Relaxed structures: C2/m As2Te3(001) on Pnma SnS(100)

4 cells of As2Te3(001) on 7 of SnS(100), with [130] along [012]; the film is strained by +2.4% and +1.8% in the plane and −1.9% along its normal. The learned potential PET-MAD placed the film on the substrate, for up to three pairs of terminations. DFT then relaxed up to 6 Å on each side of the interface, with the rest of the substrate held and the rest of the film rigid, and the same atoms of each slab alone.

The interface (48 As, 56 S, 56 Sn and 72 Te atoms), relaxed in r2SCAN+rVV10:
232
Lattice="3.9622 8.8518 0 -11.8867 4.4259 0 0 0 64" pbc="T T F"
Sn -8.92 3.968 6.796
Sn -4.958 3.968 6.796
Sn -0.995 3.968 6.796
Sn -8.92 8.394 6.796
Sn -4.958 8.394 6.796
Sn -0.995 8.394 6.796
Sn 2.967 8.394 6.796
S -2.977 2.235 7.16
S 0.986 2.235 7.16
S -6.939 6.661 7.16
S -2.977 6.661 7.16
S 0.986 6.661 7.16
S -6.939 11.087 7.16
S -2.977 11.087 7.16
S -8.922 4.435 9.36
S -4.96 4.435 9.36
S -0.997 4.435 9.36
S -8.922 8.861 9.36
S -4.96 8.861 9.36
S -0.997 8.861 9.36
S 2.965 8.861 9.36
Sn -2.982 1.739 9.709
Sn -10.906 6.165 9.709
Sn -6.944 6.165 9.709
Sn -2.982 6.165 9.709
Sn 0.98 6.165 9.709
Sn -6.944 10.591 9.709
Sn -2.982 10.591 9.709
Sn -4.953 2.769 12.407
Sn -0.991 2.769 12.407
Sn -8.915 7.195 12.407
Sn -4.953 7.195 12.407
Sn -0.991 7.195 12.407
Sn 2.972 7.195 12.407
Sn -4.953 11.621 12.407
S -10.896 4.495 12.753
S -6.934 4.495 12.753
S -2.972 4.495 12.753
S 0.991 4.495 12.753
S -6.934 8.921 12.753
S -2.972 8.921 12.753
S 0.991 8.921 12.753
S -4.953 2.282 14.997
S -0.991 2.282 14.997
S -8.915 6.708 14.997
S -4.953 6.708 14.997
S -0.991 6.708 14.997
S 2.972 6.708 14.997
S -4.953 11.134 14.997
Sn -10.896 4.982 15.343
Sn -6.934 4.983 15.343
Sn -2.972 4.983 15.343
Sn 0.991 4.982 15.343
Sn -6.934 9.408 15.343
Sn -2.972 9.408 15.343
Sn 0.991 9.408 15.343
Sn -8.915 3.869 17.988
Sn -4.953 3.869 17.988
Sn -0.991 3.869 17.988
Sn -8.915 8.295 17.988
Sn -4.953 8.295 17.988
Sn -0.991 8.295 17.988
Sn 2.972 8.295 17.988
S -2.972 2.144 18.335
S -10.896 6.569 18.335
S -6.934 6.569 18.335
S -2.972 6.57 18.335
S 0.991 6.57 18.335
S -6.934 10.995 18.335
S -2.972 10.995 18.335
S -8.915 4.356 20.579
S -4.953 4.356 20.579
S -0.991 4.357 20.579
S -8.915 8.782 20.579
S -4.953 8.782 20.579
S -0.991 8.782 20.579
S 2.972 8.782 20.579
Sn -2.972 1.656 20.925
Sn -10.896 6.082 20.925
Sn -6.934 6.082 20.925
Sn -2.972 6.082 20.925
Sn 0.991 6.082 20.925
Sn -6.934 10.508 20.925
Sn -2.972 10.508 20.925
Sn -4.94 2.703 23.625
Sn -0.984 2.748 23.574
Sn -4.953 7.136 23.589
Sn -0.984 7.128 23.61
Sn 2.971 7.134 23.619
Sn -8.911 7.163 23.567
Sn -4.953 11.551 23.63
S -2.972 8.868 23.945
S -10.894 4.434 23.971
S -6.925 4.418 23.955
S -2.972 4.45 23.976
S 1.002 4.46 24.004
S -6.932 8.878 23.979
S 0.99 8.867 23.98
S -0.99 2.241 26.116
S -8.881 6.623 26.103
S -4.934 6.632 26.143
S -4.964 2.206 26.215
S -0.979 6.678 26.179
S 2.963 6.694 26.197
S -4.969 11.088 26.221
Sn -10.886 4.934 26.518
Sn -6.904 4.875 26.525
Sn -2.998 9.316 26.508
Sn -6.96 9.362 26.544
Sn 1.003 9.358 26.532
Sn -2.948 4.912 26.562
Sn 0.994 4.949 26.581
As -1.206 1.112 29.314
As -5.186 7.858 29.29
As -1.179 8.872 29.263
As -9.179 6.789 29.354
Te -8.513 4.362 30.026
Te -4.535 5.442 29.998
Te -0.529 6.477 30.027
Te -8.467 11.998 30.081
Te -3.45 1.565 30.749
Te 0.468 2.688 30.846
Te -7.411 8.253 30.845
Te -3.434 9.341 30.751
As -10.665 4.472 32.006
As -6.702 5.597 31.998
As -2.731 6.691 31.995
As 1.235 7.768 31.999
Te -6.025 3.163 33.063
Te -2.077 4.265 33.07
Te 1.896 5.358 33.077
Te -6.013 10.901 33.073
Te -1.034 0.43 33.733
Te -8.938 5.973 33.731
Te -4.972 7.076 33.713
Te -1.031 8.173 33.716
As -8.272 3.525 34.782
As -4.31 4.631 34.782
As -0.348 5.738 34.782
As -8.272 11.27 34.782
Te -3.593 2.113 36.244
Te 0.369 3.22 36.244
Te -7.556 8.752 36.244
Te -3.593 9.858 36.244
Te -6.522 4.949 36.674
Te -2.56 6.056 36.674
Te 1.402 7.162 36.674
Te -6.522 12.694 36.674
As -5.876 2.607 37.707
As -1.913 3.713 37.707
As 2.049 4.82 37.707
As -5.876 10.352 37.707
As -8.893 5.75 38.91
As -4.931 6.856 38.91
As -0.969 7.963 38.91
As 2.993 9.069 38.91
Te -8.236 3.406 39.939
Te -4.273 4.513 39.939
Te -0.311 5.62 39.939
Te -8.236 11.152 39.939
Te 0.721 1.816 40.377
Te -7.204 7.348 40.377
Te -3.241 8.454 40.377
Te 0.721 9.561 40.377
As -6.493 4.825 41.83
As -2.531 5.932 41.83
As 1.431 7.038 41.83
As -6.493 12.571 41.83
Te -5.806 2.36 42.874
Te -1.844 3.466 42.874
Te -9.768 8.999 42.874
Te -5.806 10.105 42.874
Te -8.733 5.197 43.533
Te -4.771 6.303 43.533
Te -0.808 7.41 43.533
Te 3.154 8.516 43.533
As -4.091 3.837 44.578
As -0.129 4.943 44.578
As -8.053 10.475 44.578
As -4.091 11.582 44.578
Te -3.375 1.318 46.04
Te 0.588 2.425 46.04
Te -7.337 7.957 46.04
Te -3.375 9.064 46.04
Te -6.303 4.154 46.471
Te -2.341 5.261 46.471
Te 1.621 6.367 46.471
Te -6.303 11.9 46.471
As -1.694 2.918 47.504
As -9.619 8.451 47.504
As -5.657 9.557 47.504
As -1.694 10.664 47.504
As -8.674 4.955 48.706
As -4.712 6.061 48.706
As -0.75 7.168 48.706
As 3.212 8.274 48.706
Te -4.055 3.718 49.735
Te -0.092 4.825 49.735
Te -8.017 10.357 49.735
Te -4.055 11.463 49.735
Te -10.947 5.447 50.173
Te -6.985 6.553 50.173
Te -3.023 7.66 50.173
Te 0.94 8.766 50.173
As -6.274 4.031 51.626
As -2.312 5.137 51.626
As 1.65 6.244 51.626
As -6.274 11.776 51.626
Te -1.629 2.665 52.661
Te -9.554 8.197 52.661
Te -5.592 9.303 52.661
Te -1.629 10.41 52.661
Te -8.507 4.391 53.35
Te -4.544 5.498 53.35
Te -0.582 6.604 53.35
Te 3.38 7.711 53.35
As -3.877 3.055 54.398
As 0.085 4.162 54.398
As -7.84 9.694 54.398
As -3.877 10.801 54.398
Te -11.062 5.968 55.759
Te -7.1 7.075 55.759
Te -3.138 8.181 55.759
Te 0.824 9.288 55.759
Te -6.065 3.267 56.328
Te -2.103 4.373 56.328
Te 1.859 5.48 56.328
Te -6.065 11.012 56.328
As -1.442 2.01 57.169
As -9.367 7.543 57.169
As -5.404 8.649 57.169
As -1.442 9.755 57.169

The strained slab of C2/m As2Te3(001) alone (48 As and 72 Te atoms), relaxed in r2SCAN+rVV10:
120
Lattice="3.9622 8.8518 0 -11.8867 4.4259 0 0 0 40.96" pbc="T T F"
As -1.201 1.107 6.546
As -9.127 6.641 6.546
As -5.164 7.748 6.547
As -1.201 8.854 6.547
Te -8.466 4.268 7.327
Te -4.504 5.374 7.327
Te -0.542 6.48 7.327
Te -8.466 12.012 7.328
Te -3.453 1.528 8.025
Te 0.507 2.635 8.024
Te -7.417 8.167 8.024
Te -3.454 9.274 8.024
As -10.653 4.436 9.272
As -6.692 5.543 9.272
As -2.73 6.649 9.271
As 1.233 7.756 9.272
Te -6.021 3.124 10.341
Te -2.059 4.231 10.341
Te 1.904 5.337 10.341
Te -6.021 10.869 10.341
Te -1.014 0.412 10.99
Te -8.938 5.945 10.991
Te -4.976 7.051 10.991
Te -1.014 8.157 10.991
As -8.266 3.494 12.056
As -4.304 4.601 12.056
As -0.342 5.707 12.056
As -8.266 11.239 12.056
Te -3.587 2.082 13.518
Te 0.375 3.189 13.518
Te -7.55 8.721 13.518
Te -3.587 9.828 13.518
Te -6.516 4.918 13.949
Te -2.554 6.025 13.949
Te 1.408 7.131 13.949
Te -6.516 12.664 13.949
As -5.87 2.576 14.982
As -1.907 3.682 14.982
As 2.055 4.789 14.982
As -5.87 10.321 14.982
As -8.887 5.719 16.184
As -4.925 6.826 16.184
As -0.963 7.932 16.184
As 2.999 9.039 16.184
Te -8.23 3.376 17.213
Te -4.267 4.482 17.213
Te -0.305 5.589 17.213
Te -8.23 11.121 17.213
Te 0.727 1.785 17.651
Te -7.198 7.317 17.651
Te -3.235 8.424 17.651
Te 0.727 9.53 17.651
As -6.487 4.795 19.104
As -2.525 5.901 19.104
As 1.437 7.008 19.104
As -6.487 12.54 19.104
Te -5.8 2.329 20.148
Te -1.838 3.435 20.148
Te -9.762 8.968 20.148
Te -5.8 10.074 20.148
Te -8.727 5.166 20.808
Te -4.765 6.272 20.808
Te -0.802 7.379 20.808
Te 3.16 8.486 20.808
As -4.085 3.806 21.852
As -0.123 4.912 21.852
As -8.047 10.445 21.852
As -4.085 11.551 21.852
Te -3.369 1.287 23.315
Te 0.594 2.394 23.315
Te -7.331 7.926 23.315
Te -3.369 9.033 23.315
Te -6.297 4.124 23.745
Te -2.335 5.23 23.745
Te 1.627 6.337 23.745
Te -6.297 11.869 23.745
As -1.688 2.888 24.778
As -9.613 8.42 24.778
As -5.651 9.526 24.778
As -1.688 10.633 24.778
As -8.668 4.924 25.98
As -4.706 6.031 25.98
As -0.744 7.137 25.98
As 3.218 8.244 25.98
Te -4.049 3.687 27.009
Te -0.086 4.794 27.009
Te -8.011 10.326 27.009
Te -4.049 11.433 27.009
Te -10.941 5.416 27.447
Te -6.979 6.522 27.447
Te -3.017 7.629 27.447
Te 0.946 8.735 27.447
As -6.268 4 28.9
As -2.306 5.106 28.9
As 1.656 6.213 28.9
As -6.268 11.745 28.9
Te -1.623 2.634 29.936
Te -9.548 8.166 29.936
Te -5.586 9.273 29.936
Te -1.623 10.379 29.936
Te -8.501 4.36 30.625
Te -4.538 5.467 30.625
Te -0.576 6.573 30.625
Te 3.386 7.68 30.625
As -3.871 3.025 31.672
As 0.091 4.131 31.672
As -7.834 9.663 31.672
As -3.871 10.77 31.672
Te -11.056 5.938 33.034
Te -7.094 7.044 33.034
Te -3.132 8.151 33.034
Te 0.83 9.257 33.034
Te -6.059 3.236 33.603
Te -2.097 4.342 33.603
Te 1.865 5.449 33.603
Te -6.059 10.981 33.603
As -1.436 1.979 34.444
As -9.361 7.512 34.444
As -5.398 8.618 34.444
As -1.436 9.725 34.444
